Relaxed crystal structures

Ba2Pb(BO3)2 (C2/m), relaxed in r2SCAN:
{"group": "C2/m", "cell": {"a": 9.882, "b": 5.468, "c": 6.968, "beta": 119.36}, "sites": [["Ba", "4i", 0.2057, 0, 0.6884], ["Pb", "2a", 0, 0, 0], ["B", "4i", 0.4541, 0, 0.2591], ["O", "4i", 0.2943, 0, 0.1597], ["O", "8j", 0.0367, 0.2819, 0.3055]]}

B3O3N (R32), relaxed in r2SCAN:
{"group": "R32", "cell": {"a": 8.188, "c": 3.445}, "sites": [["N", "3a", 0, 0, 0], ["B", "9d", 0.1766, 0, 0], ["O", "9e", 0.4803, 0, 0.5]]}

B4O3N2 (Imm2), relaxed in r2SCAN:
{"group": "Imm2", "cell": {"a": 2.53, "b": 12.713, "c": 3.64}, "sites": [["B", "4d", 0, 0.2007, 0.9916], ["B", "4d", 0, 0.4035, -0.014], ["N", "4d", 0, 0.3032, 0.2463], ["O", "4d", 0, 0.1104, 0.2487], ["O", "2b", 0, 0.5, 0.1572]]}
